Relaxed structures from a DFT study of these cases:
- bis(ethylbenzene)molybdenum adsorbed on a full inhibitor layer of acetic acid (bound by AcOH → C2H3O* + O* + ½ H2; 3.9 per nm²) on bare Mo(110)
- the reaction Mo(PhEt)2 → C16H19Mo* + H* (by C-H scission; Mo(PhEt)2 = bis(ethylbenzene)molybdenum) at a full inhibitor layer of acetic acid (bound by AcOH → C2H3O* + O* + ½ H2; 3.9 per nm²) on bare Mo(110)
- bis(ethylbenzene)molybdenum adsorbed on a full inhibitor layer of acetic acid (bound by AcOH → C2H3O* + O* + ½ H2; 3.9 per nm²), less one molecule per cell, on bare Mo(110)
- the reaction Mo(PhEt)2 → C16H19Mo* + H* (by C-H scission; Mo(PhEt)2 = bis(ethylbenzene)molybdenum) at a full inhibitor layer of acetic acid (bound by AcOH → C2H3O* + O* + ½ H2; 3.9 per nm²), less one molecule per cell, on bare Mo(110)

They can include metastable forms and reference structures, such as a clean host or a free molecule. Learned potentials proposed many of the starting structures, and made any amorphous part.

A slab (C28H38Mo89O12, net moment 0.9 μB), relaxed in r2SCAN+rVV10 with the first 44 atoms held:
167
Lattice="12.9631 0 0 -6.1003 11.8623 0 0 0 27.5" pbc="T T F"
Mo 6.482 0 6
Mo 9.15 0.539 6
Mo 11.819 1.078 6
Mo 1.525 1.618 6
Mo 4.194 2.157 6
Mo 6.863 2.696 6
Mo 9.532 3.235 6
Mo -0.762 3.774 6
Mo 1.906 4.314 6
Mo 4.575 4.853 6
Mo 7.244 5.392 6
Mo -3.05 5.931 6
Mo -0.381 6.47 6
Mo 2.288 7.01 6
Mo 4.957 7.549 6
Mo 7.625 8.088 6
Mo -2.669 8.627 6
Mo 0 9.166 6
Mo 2.669 9.706 6
Mo 5.338 10.245 6
Mo -4.957 10.784 6
Mo -2.288 11.323 6
Mo 0 0 8.223
Mo 2.669 0.539 8.223
Mo 5.338 1.078 8.223
Mo 8.007 1.618 8.223
Mo 10.676 2.157 8.223
Mo 0.381 2.696 8.223
Mo 3.05 3.235 8.223
Mo 5.719 3.774 8.223
Mo 8.388 4.314 8.223
Mo -1.906 4.853 8.223
Mo 0.763 5.392 8.223
Mo 3.431 5.931 8.223
Mo 6.1 6.47 8.223
Mo 8.769 7.01 8.223
Mo -1.525 7.549 8.223
Mo 1.144 8.088 8.223
Mo 3.813 8.627 8.223
Mo 6.482 9.166 8.223
Mo -3.813 9.706 8.223
Mo -1.144 10.245 8.223
Mo 1.525 10.784 8.223
Mo 4.194 11.323 8.223
Mo 1.525 1.613 10.436
Mo -0.761 3.761 10.448
Mo 1.907 4.314 10.436
Mo 9.903 5.932 10.44
Mo 2.318 7.009 10.41
Mo 0.017 9.16 10.392
Mo 2.679 9.727 10.447
Mo 5.322 10.258 10.437
Mo 0.387 11.86 10.427
Mo 9.149 0.564 10.474
Mo 11.822 1.072 10.457
Mo 4.196 2.168 10.451
Mo 6.87 2.71 10.456
Mo 9.514 3.257 10.502
Mo 4.626 4.863 10.464
Mo 7.248 5.423 10.491
Mo -0.378 6.482 10.458
Mo 4.974 7.567 10.5
Mo 7.629 8.094 10.478
Mo -2.653 8.649 10.517
Mo -4.942 10.786 10.464
Mo -2.295 11.323 10.49
Mo 0.79 5.431 12.532
Mo -0.017 0.148 12.563
Mo 5.386 1.074 12.596
Mo 3.072 3.256 12.551
Mo 3.372 5.973 12.636
Mo -1.547 7.586 12.64
Mo 1.212 8.108 12.638
Mo 3.879 8.649 12.604
Mo 6.532 9.249 12.643
Mo 1.5 10.744 12.606
Mo 2.663 0.602 12.692
Mo 8.015 1.586 12.687
Mo 10.71 2.174 12.68
Mo 0.287 2.789 12.687
Mo 5.778 3.842 12.71
Mo 8.444 4.244 12.688
Mo -1.797 4.932 12.66
Mo 8.799 7.037 12.717
Mo -1.131 10.251 12.737
Mo 4.208 11.313 12.736
Mo -3.87 9.79 12.788
Mo 6.116 6.343 12.874
H 4.027 4.453 13.54
O 8.698 0.031 13.858
O 9.152 2.745 13.892
O -0.228 4.352 13.889
O 1.801 6.557 13.861
O 4.449 7.137 13.939
O 4.937 9.783 13.862
C 4.189 1.754 14.094
O 9.562 5.48 14.121
O -0.262 8.619 14.119
O 11.497 0.551 14.202
C -0.548 1.575 14.241
C -2.353 6.416 14.224
O 7.328 7.66 14.176
C 0.574 9.74 14.246
C 7.849 8.985 14.315
O 2.927 2.088 14.369
O -3.464 11.196 14.384
C -2.387 10.394 14.451
H 5.976 0.729 14.8
C 5.959 5.085 14.969
C 5.092 1.266 15.198
H 3.881 4.346 15.262
H 7.976 5.759 15.46
H 2.577 8.443 15.455
C -0.107 1.869 15.644
C -1.828 6.427 15.63
H 0.67 2.631 15.663
C 4.836 4.527 15.737
H -0.883 6.964 15.686
C 7.532 9.507 15.681
C 0.854 10.123 15.676
H 1.826 10.611 15.744
H 4.541 0.566 15.83
H 5.495 2.079 15.796
C 7.122 5.212 15.828
H 6.451 9.622 15.768
C -2.259 9.788 15.825
H -4.963 10.473 15.846
Mo 4.957 6.794 15.95
H -1.384 9.165 15.93
H -1.666 5.395 15.958
H -3.13 9.176 16.043
H 0.111 10.833 16.044
H 0.279 0.955 16.107
H -0.965 2.22 16.227
H 9.691 3.489 16.236
H 4.473 9.808 16.222
H -2.545 6.9 16.308
C 3.164 8.11 16.297
H 0.832 9.255 16.338
H 2.135 6.192 16.419
H 7.861 8.802 16.453
H -2.23 10.584 16.578
C 4.274 8.856 16.695
C 2.956 6.791 16.79
C 5.051 3.778 16.934
C 7.297 4.566 17.045
H 4.213 3.208 17.325
C 9.529 3.468 17.316
H 9.112 5.574 17.522
H 9.073 2.504 17.556
C 6.257 3.768 17.571
C 5.224 8.267 17.594
C 8.621 4.625 17.747
H 10.495 3.524 17.823
C 3.786 6.338 17.875
H 6.11 8.819 17.876
H 3.593 5.373 18.324
C 4.892 7.072 18.305
H 6.414 3.193 18.478
H 8.467 4.588 18.83
H 6.826 6.77 19.133
C 5.782 6.601 19.415
H 5.663 5.526 19.556
H 5.589 8.419 20.593
C 5.472 7.341 20.718
H 4.444 7.154 21.034
H 6.139 7.017 21.518

A slab (C26H35Mo89O10), relaxed in r2SCAN+rVV10 with the first 44 atoms held:
160
Lattice="12.9631 0 0 -6.1003 11.8623 0 0 0 27.5" pbc="T T F"
Mo 6.482 0 6
Mo 9.15 0.539 6
Mo 11.819 1.078 6
Mo 1.525 1.618 6
Mo 4.194 2.157 6
Mo 6.863 2.696 6
Mo 9.532 3.235 6
Mo -0.762 3.774 6
Mo 1.906 4.314 6
Mo 4.575 4.853 6
Mo 7.244 5.392 6
Mo -3.05 5.931 6
Mo -0.381 6.47 6
Mo 2.288 7.01 6
Mo 4.957 7.549 6
Mo 7.625 8.088 6
Mo -2.669 8.627 6
Mo 0 9.166 6
Mo 2.669 9.706 6
Mo 5.338 10.245 6
Mo -4.957 10.784 6
Mo -2.288 11.323 6
Mo 0 0 8.223
Mo 2.669 0.539 8.223
Mo 5.338 1.078 8.223
Mo 8.007 1.618 8.223
Mo 10.676 2.157 8.223
Mo 0.381 2.696 8.223
Mo 3.05 3.235 8.223
Mo 5.719 3.774 8.223
Mo 8.388 4.314 8.223
Mo -1.906 4.853 8.223
Mo 0.763 5.392 8.223
Mo 3.431 5.931 8.223
Mo 6.1 6.47 8.223
Mo 8.769 7.01 8.223
Mo -1.525 7.549 8.223
Mo 1.144 8.088 8.223
Mo 3.813 8.627 8.223
Mo 6.482 9.166 8.223
Mo -3.813 9.706 8.223
Mo -1.144 10.245 8.223
Mo 1.525 10.784 8.223
Mo 4.194 11.323 8.223
Mo 9.899 5.911 10.418
Mo 0.014 9.163 10.374
Mo 5.341 10.263 10.423
Mo -4.907 10.782 10.448
Mo 0.383 11.836 10.405
Mo 9.151 0.541 10.497
Mo 11.839 1.061 10.466
Mo 1.537 1.625 10.467
Mo 4.167 2.173 10.471
Mo 6.849 2.713 10.454
Mo 9.525 3.243 10.51
Mo -0.748 3.752 10.451
Mo 1.889 4.327 10.454
Mo 4.603 4.86 10.463
Mo 7.27 5.405 10.479
Mo -0.385 6.454 10.463
Mo 2.326 7.028 10.451
Mo 4.994 7.523 10.471
Mo 7.61 8.097 10.491
Mo -2.653 8.627 10.478
Mo 2.658 9.711 10.454
Mo -2.277 11.34 10.487
Mo -0.021 0.052 12.575
Mo 5.409 1.051 12.619
Mo 3.092 3.289 12.643
Mo 5.698 3.819 12.612
Mo 0.774 5.421 12.577
Mo -1.548 7.625 12.595
Mo 1.053 8.096 12.627
Mo 3.924 8.74 12.577
Mo 2.64 0.586 12.741
Mo 7.929 1.566 12.669
Mo 10.619 2.23 12.655
Mo 0.223 2.766 12.707
Mo 8.348 4.312 12.72
Mo -1.841 4.892 12.659
Mo 3.378 5.928 12.685
Mo 8.87 6.985 12.734
Mo 6.614 9.219 12.657
Mo -3.897 9.769 12.664
Mo -1.127 10.265 12.676
Mo 1.501 10.681 12.653
Mo 4.215 11.277 12.709
Mo 5.988 6.514 12.789
O 8.712 0.089 13.786
O 9.065 2.76 13.857
O -0.264 4.35 13.913
O 1.808 6.649 13.93
O 4.308 7.213 13.97
C 4.607 2.294 14.112
O 11.514 0.454 14.208
C -0.543 1.491 14.24
O 9.523 5.421 14.196
C -2.415 6.379 14.181
C 8.037 8.244 14.234
O 3.234 2.021 14.285
O 6.673 7.917 14.277
O -3.494 11.044 14.325
C -2.123 11.005 14.361
Mo 2.656 8.442 14.789
H 5.896 3.597 15.284
C 5.344 2.653 15.38
H 1.213 11.09 15.366
C -1.789 6.528 15.536
H -0.942 7.214 15.482
C -0.041 1.755 15.628
H 6.093 1.89 15.62
H 0.812 2.435 15.611
C 8.504 8.625 15.613
H -3.393 8.841 15.624
H 2.592 5.083 15.732
C 1.705 10.242 15.815
H 3.634 11.212 15.825
C -1.68 11.356 15.753
H -0.609 11.502 15.844
H 7.305 5.352 15.932
H -1.409 5.552 15.859
H 4.875 5.969 15.957
H -0.102 9.043 15.951
H 7.971 9.506 15.982
H 3.899 0.396 16.088
H 0.271 0.813 16.094
C 3.08 10.329 16.116
H -0.839 2.201 16.232
H 4.65 2.752 16.215
C 0.956 9.075 16.164
H 5.67 10.015 16.213
H -2.506 6.893 16.275
H 8.301 7.792 16.297
H -1.982 10.545 16.427
H 5.67 8.293 16.516
C 3.182 4.83 16.608
C 3.759 9.212 16.635
C 4.473 5.331 16.74
C 7.615 5.06 16.939
C 1.602 8.041 16.881
C 5.24 9.24 16.854
H 7.68 3.97 16.965
H 8.62 5.457 17.095
C 2.984 8.084 17.085
H 1.053 7.15 17.165
H 1.641 3.624 17.499
C 2.649 4.012 17.597
H 3.481 7.262 17.577
C 5.251 5.033 17.859
H 6.607 6.68 17.929
C 6.645 5.587 17.997
C 5.604 9.491 18.317
H 6.688 9.49 18.449
C 3.418 3.693 18.711
H 5.22 10.455 18.658
C 4.707 4.2 18.838
H 7.024 5.352 18.995
H 5.187 8.717 18.966
H 3.013 3.052 19.486
H 5.299 3.951 19.713

A slab (C26H35Mo89O10), relaxed in r2SCAN+rVV10 with the first 44 atoms held:
160
Lattice="12.9631 0 0 -6.1003 11.8623 0 0 0 27.5" pbc="T T F"
Mo 6.482 0 6
Mo 9.15 0.539 6
Mo 11.819 1.078 6
Mo 1.525 1.618 6
Mo 4.194 2.157 6
Mo 6.863 2.696 6
Mo 9.532 3.235 6
Mo -0.762 3.774 6
Mo 1.906 4.314 6
Mo 4.575 4.853 6
Mo 7.244 5.392 6
Mo -3.05 5.931 6
Mo -0.381 6.47 6
Mo 2.288 7.01 6
Mo 4.957 7.549 6
Mo 7.625 8.088 6
Mo -2.669 8.627 6
Mo 0 9.166 6
Mo 2.669 9.706 6
Mo 5.338 10.245 6
Mo -4.957 10.784 6
Mo -2.288 11.323 6
Mo 0 0 8.223
Mo 2.669 0.539 8.223
Mo 5.338 1.078 8.223
Mo 8.007 1.618 8.223
Mo 10.676 2.157 8.223
Mo 0.381 2.696 8.223
Mo 3.05 3.235 8.223
Mo 5.719 3.774 8.223
Mo 8.388 4.314 8.223
Mo -1.906 4.853 8.223
Mo 0.763 5.392 8.223
Mo 3.431 5.931 8.223
Mo 6.1 6.47 8.223
Mo 8.769 7.01 8.223
Mo -1.525 7.549 8.223
Mo 1.144 8.088 8.223
Mo 3.813 8.627 8.223
Mo 6.482 9.166 8.223
Mo -3.813 9.706 8.223
Mo -1.144 10.245 8.223
Mo 1.525 10.784 8.223
Mo 4.194 11.323 8.223
Mo 1.891 4.324 10.433
Mo 9.9 5.91 10.421
Mo 2.312 7.025 10.443
Mo 0.021 9.156 10.362
Mo 5.344 10.265 10.428
Mo 0.389 11.826 10.419
Mo 9.161 0.556 10.501
Mo 11.837 1.067 10.471
Mo 1.534 1.621 10.464
Mo 4.175 2.164 10.471
Mo 6.853 2.71 10.471
Mo 9.52 3.247 10.516
Mo -0.755 3.747 10.455
Mo 4.605 4.857 10.456
Mo 7.262 5.412 10.474
Mo -0.39 6.464 10.459
Mo 4.976 7.552 10.493
Mo 7.611 8.1 10.49
Mo -2.655 8.628 10.483
Mo 2.682 9.713 10.453
Mo -4.911 10.785 10.458
Mo -2.281 11.34 10.484
Mo 12.925 0.058 12.591
Mo 3.077 3.275 12.614
Mo 5.721 3.818 12.609
Mo 0.763 5.428 12.558
Mo -1.51 7.623 12.593
Mo 1.129 8.087 12.617
Mo 3.92 8.719 12.6
Mo -1.114 10.258 12.648
Mo 1.455 10.708 12.571
Mo 5.394 1.077 12.656
Mo 7.932 1.552 12.698
Mo 10.635 2.228 12.691
Mo 0.238 2.786 12.692
Mo 8.378 4.296 12.717
Mo -1.844 4.896 12.668
Mo 3.373 5.906 12.666
Mo 8.882 6.995 12.731
Mo 6.604 9.224 12.665
Mo -3.897 9.775 12.68
Mo 4.17 11.266 12.707
Mo 2.644 0.589 12.751
Mo 6.044 6.492 12.767
O 1.822 6.623 13.815
O 4.419 7.17 13.811
O 2.566 11.833 13.821
O 9.059 2.741 13.884
O -0.253 4.37 13.915
C 4.58 2.361 14.133
O 11.435 0.573 14.156
C -0.517 1.519 14.222
O 9.534 5.418 14.199
C -2.446 6.415 14.184
C 8.036 8.263 14.237
O 3.22 2.045 14.294
O 6.677 7.914 14.273
C -2.05 11.042 14.331
O -3.422 11.059 14.345
H 5.975 3.739 15.076
C 5.172 3.029 15.348
H 2.693 9.386 15.411
H 0.369 8.567 15.519
C -0.02 1.761 15.614
H 0.861 2.404 15.599
H 3.791 6.125 15.629
C -1.886 6.655 15.554
H -1.429 7.644 15.611
C 8.466 8.649 15.627
H -3.45 8.937 15.669
C -1.503 11.367 15.692
H -0.418 11.471 15.685
H -1.115 5.908 15.772
H 4.405 3.577 15.903
H 1.485 5.207 15.855
H 5.647 2.293 16.006
H 7.859 9.483 15.997
H 4.13 0.414 16.084
H 0.253 0.81 16.085
H -0.8 2.244 16.212
H -2.674 6.585 16.308
H 8.302 7.793 16.291
C 0.873 8.832 16.444
C 2.202 9.306 16.379
H -1.767 10.549 16.375
H 9.796 0.22 16.462
C 3.368 5.968 16.614
H 5.634 7.357 16.635
H 4.802 9.852 16.591
C 2.053 5.458 16.745
H 6.424 5.009 16.877
H 11.292 0.355 17.391
C 4.197 11.775 17.382
C 4.284 10.249 17.47
H 7.574 6.098 17.647
C 5.534 6.853 17.601
C 2.913 9.652 17.556
C 6.553 5.715 17.697
C 0.224 8.696 17.696
C 4.126 6.353 17.754
Mo 2.156 7.501 17.766
H -0.787 8.311 17.752
C 1.469 5.34 18.029
H 0.453 4.979 18.132
H 9.736 0.315 18.229
H 4.866 9.956 18.349
H 5.737 7.597 18.378
H 6.443 5.166 18.635
C 2.252 9.516 18.809
C 0.917 9.046 18.883
C 3.53 6.218 19.038
C 2.209 5.721 19.179
H 2.789 9.76 19.719
H 0.438 8.926 19.847
H 4.085 6.529 19.917
H 1.76 5.649 20.161

A slab (C26H35Mo89O10), relaxed in r2SCAN+rVV10 with the first 44 atoms held:
160
Lattice="12.9631 0 0 -6.1003 11.8623 0 0 0 27.5" pbc="T T F"
Mo 6.482 0 6
Mo 9.15 0.539 6
Mo 11.819 1.078 6
Mo 1.525 1.618 6
Mo 4.194 2.157 6
Mo 6.863 2.696 6
Mo 9.532 3.235 6
Mo -0.762 3.774 6
Mo 1.906 4.314 6
Mo 4.575 4.853 6
Mo 7.244 5.392 6
Mo -3.05 5.931 6
Mo -0.381 6.47 6
Mo 2.288 7.01 6
Mo 4.957 7.549 6
Mo 7.625 8.088 6
Mo -2.669 8.627 6
Mo 0 9.166 6
Mo 2.669 9.706 6
Mo 5.338 10.245 6
Mo -4.957 10.784 6
Mo -2.288 11.323 6
Mo 0 0 8.223
Mo 2.669 0.539 8.223
Mo 5.338 1.078 8.223
Mo 8.007 1.618 8.223
Mo 10.676 2.157 8.223
Mo 0.381 2.696 8.223
Mo 3.05 3.235 8.223
Mo 5.719 3.774 8.223
Mo 8.388 4.314 8.223
Mo -1.906 4.853 8.223
Mo 0.763 5.392 8.223
Mo 3.431 5.931 8.223
Mo 6.1 6.47 8.223
Mo 8.769 7.01 8.223
Mo -1.525 7.549 8.223
Mo 1.144 8.088 8.223
Mo 3.813 8.627 8.223
Mo 6.482 9.166 8.223
Mo -3.813 9.706 8.223
Mo -1.144 10.245 8.223
Mo 1.525 10.784 8.223
Mo 4.194 11.323 8.223
Mo 1.891 4.325 10.437
Mo 9.901 5.909 10.415
Mo 2.311 7.025 10.45
Mo 0.021 9.159 10.364
Mo 5.345 10.262 10.429
Mo 0.385 11.828 10.425
Mo 9.16 0.553 10.497
Mo 11.837 1.064 10.47
Mo 1.534 1.62 10.466
Mo 4.175 2.165 10.474
Mo 6.852 2.709 10.468
Mo 9.518 3.245 10.511
Mo -0.754 3.745 10.452
Mo 4.605 4.861 10.457
Mo 7.262 5.412 10.469
Mo -0.388 6.464 10.461
Mo 4.974 7.551 10.496
Mo 7.61 8.099 10.487
Mo -2.652 8.628 10.479
Mo 2.68 9.711 10.454
Mo -4.911 10.785 10.454
Mo -2.279 11.343 10.488
Mo 12.924 0.056 12.594
Mo 3.078 3.279 12.615
Mo 5.718 3.823 12.598
Mo 0.764 5.427 12.565
Mo -1.505 7.624 12.589
Mo 1.131 8.085 12.625
Mo 3.923 8.715 12.61
Mo 1.448 10.709 12.571
Mo 2.641 0.588 12.743
Mo 5.396 1.099 12.679
Mo 7.923 1.556 12.696
Mo 10.632 2.224 12.683
Mo 0.235 2.778 12.697
Mo 8.373 4.294 12.715
Mo -1.842 4.884 12.656
Mo 3.376 5.912 12.685
Mo 8.893 6.984 12.706
Mo 6.603 9.223 12.662
Mo -3.898 9.769 12.671
Mo -1.123 10.268 12.657
Mo 4.168 11.262 12.696
Mo 6.046 6.489 12.77
O 1.821 6.619 13.835
O 4.429 7.167 13.834
O 2.569 11.84 13.812
O 9.061 2.742 13.88
O -0.259 4.362 13.909
O 11.421 0.557 14.146
C -0.55 1.521 14.231
C 4.57 2.398 14.162
O 9.532 5.416 14.194
C -2.433 6.396 14.166
C 8.081 8.263 14.209
O 3.208 2.043 14.281
O 6.72 7.914 14.263
C -2.088 11.042 14.336
O -3.46 11.052 14.335
H 5.997 3.632 15.246
C 5.059 3.086 15.414
H 2.217 10.073 15.395
C -1.834 6.621 15.522
C -0.114 1.763 15.643
H -1.371 7.606 15.571
H 0.652 8.166 15.629
C -4.373 8.586 15.587
H -3.31 8.81 15.57
H 0.715 2.47 15.676
H -1.064 5.863 15.706
C -1.57 11.388 15.701
H -0.492 11.532 15.712
H 4.305 3.786 15.789
H 7.404 1.232 15.913
H 4.535 9.937 15.877
H 8.07 9.446 16.015
H 6.236 10.357 16.015
H 4.022 0.419 16.079
H 0.207 0.822 16.103
H -0.95 2.167 16.225
H 5.269 2.344 16.192
H 8.417 7.723 16.239
H -2.6 6.55 16.298
H 3.825 6.805 16.292
C 1.671 9.945 16.324
H 9.537 0.064 16.389
H 5.915 7.938 16.394
C 0.758 8.868 16.449
H -1.812 10.563 16.382
C 5.371 9.997 16.577
H 8.552 2.318 16.681
C 7.945 1.426 16.843
C 8.823 0.224 17.197
C 5.64 8.629 17.191
C 3.655 7.062 17.333
H 5.125 10.736 17.341
C 1.884 10.855 17.388
H 7.216 1.632 17.63
H 1.986 5.696 17.579
C 0.028 8.697 17.652
H -0.656 7.865 17.764
C 4.478 8.044 17.946
H 6.495 8.693 17.873
H 9.391 0.431 18.111
C 2.614 6.434 18.064
Mo 2.233 8.657 18.124
C 1.187 10.638 18.609
C 0.252 9.579 18.738
C 4.199 8.436 19.28
C 2.377 6.799 19.413
H 1.363 11.305 19.446
H 4.805 9.207 19.743
H -0.269 9.427 19.675
H 1.568 6.335 19.964
C 3.156 7.816 20.018
H 2.958 8.116 21.04

A slab (C26H35Mo89O10), relaxed in r2SCAN+rVV10 with the first 44 atoms held:
160
Lattice="12.9631 0 0 -6.1003 11.8623 0 0 0 27.5" pbc="T T F"
Mo 6.482 0 6
Mo 9.15 0.539 6
Mo 11.819 1.078 6
Mo 1.525 1.618 6
Mo 4.194 2.157 6
Mo 6.863 2.696 6
Mo 9.532 3.235 6
Mo -0.762 3.774 6
Mo 1.906 4.314 6
Mo 4.575 4.853 6
Mo 7.244 5.392 6
Mo -3.05 5.931 6
Mo -0.381 6.47 6
Mo 2.288 7.01 6
Mo 4.957 7.549 6
Mo 7.625 8.088 6
Mo -2.669 8.627 6
Mo 0 9.166 6
Mo 2.669 9.706 6
Mo 5.338 10.245 6
Mo -4.957 10.784 6
Mo -2.288 11.323 6
Mo 0 0 8.223
Mo 2.669 0.539 8.223
Mo 5.338 1.078 8.223
Mo 8.007 1.618 8.223
Mo 10.676 2.157 8.223
Mo 0.381 2.696 8.223
Mo 3.05 3.235 8.223
Mo 5.719 3.774 8.223
Mo 8.388 4.314 8.223
Mo -1.906 4.853 8.223
Mo 0.763 5.392 8.223
Mo 3.431 5.931 8.223
Mo 6.1 6.47 8.223
Mo 8.769 7.01 8.223
Mo -1.525 7.549 8.223
Mo 1.144 8.088 8.223
Mo 3.813 8.627 8.223
Mo 6.482 9.166 8.223
Mo -3.813 9.706 8.223
Mo -1.144 10.245 8.223
Mo 1.525 10.784 8.223
Mo 4.194 11.323 8.223
Mo 1.89 4.325 10.43
Mo 9.899 5.911 10.422
Mo 2.313 7.023 10.444
Mo 0.021 9.154 10.361
Mo 5.345 10.266 10.429
Mo 0.39 11.825 10.418
Mo 9.16 0.556 10.501
Mo 11.836 1.067 10.472
Mo 1.534 1.621 10.463
Mo 4.177 2.165 10.469
Mo 6.852 2.71 10.473
Mo 9.518 3.248 10.515
Mo -0.757 3.747 10.457
Mo 4.604 4.856 10.455
Mo 7.261 5.412 10.475
Mo -0.391 6.465 10.458
Mo 4.976 7.552 10.494
Mo 7.612 8.101 10.489
Mo -2.656 8.629 10.483
Mo 2.682 9.712 10.453
Mo -4.909 10.788 10.462
Mo -2.281 11.34 10.482
Mo 12.922 0.063 12.595
Mo 3.065 3.275 12.606
Mo 5.723 3.817 12.62
Mo 0.764 5.428 12.557
Mo -1.508 7.621 12.594
Mo 1.13 8.086 12.62
Mo 3.922 8.719 12.6
Mo -1.111 10.253 12.646
Mo 1.455 10.707 12.57
Mo 5.386 1.07 12.65
Mo 7.935 1.553 12.697
Mo 10.637 2.224 12.693
Mo 0.241 2.786 12.692
Mo 8.387 4.294 12.714
Mo -1.843 4.898 12.671
Mo 3.374 5.907 12.665
Mo 8.883 6.998 12.729
Mo 6.603 9.229 12.665
Mo -3.895 9.777 12.681
Mo 4.169 11.268 12.706
Mo 2.646 0.599 12.757
Mo 6.047 6.494 12.763
O 1.827 6.623 13.818
O 4.422 7.169 13.81
O 2.563 11.832 13.821
O 9.059 2.739 13.887
O -0.251 4.37 13.915
C 4.584 2.368 14.115
O 11.428 0.571 14.159
C -0.534 1.527 14.226
O 9.526 5.421 14.202
C -2.449 6.415 14.185
C 8.039 8.274 14.235
O 3.226 2.069 14.303
O 6.682 7.916 14.269
O -3.406 11.066 14.341
C -2.03 11.073 14.323
H 5.95 3.862 14.944
C 5.205 3.101 15.275
H 2.648 9.421 15.421
H 0.336 8.57 15.512
C -0.059 1.788 15.621
H 0.817 2.439 15.614
H 3.752 6.168 15.622
C -1.898 6.666 15.557
H -1.476 7.669 15.62
C 8.464 8.662 15.625
H -3.455 8.962 15.669
C -1.485 11.417 15.68
H -0.402 11.535 15.67
H -1.102 5.945 15.774
H 5.775 2.421 15.917
H 4.443 3.624 15.86
H 1.458 5.234 15.856
H 7.849 9.489 15.995
H 4.138 0.461 16.067
H 0.212 0.845 16.109
H -0.852 2.273 16.2
H -2.685 6.566 16.31
H 8.309 7.805 16.289
H 9.708 0.245 16.43
C 0.829 8.84 16.441
C 2.151 9.334 16.386
H -1.735 10.601 16.37
C 3.337 6.006 16.61
H 5.595 7.412 16.624
H 4.751 9.904 16.625
C 2.026 5.486 16.745
H 6.397 5.067 16.843
H 11.182 0.431 17.384
C 4.096 11.829 17.367
C 4.212 10.308 17.489
H 7.544 6.154 17.622
C 5.502 6.902 17.588
C 2.85 9.688 17.568
C 6.525 5.767 17.67
C 4.098 6.394 17.747
H -0.833 8.293 17.736
C 0.172 8.695 17.689
Mo 2.117 7.527 17.768
C 1.449 5.362 18.032
H 0.435 4.996 18.137
H 9.611 0.376 18.194
H 5.706 7.642 18.369
H 4.786 10.044 18.383
H 6.419 5.208 18.603
C 2.182 9.544 18.816
C 0.852 9.057 18.879
C 3.509 6.25 19.034
C 2.192 5.743 19.179
H 2.707 9.796 19.73
H 0.365 8.936 19.839
H 4.065 6.564 19.911
H 1.748 5.665 20.164
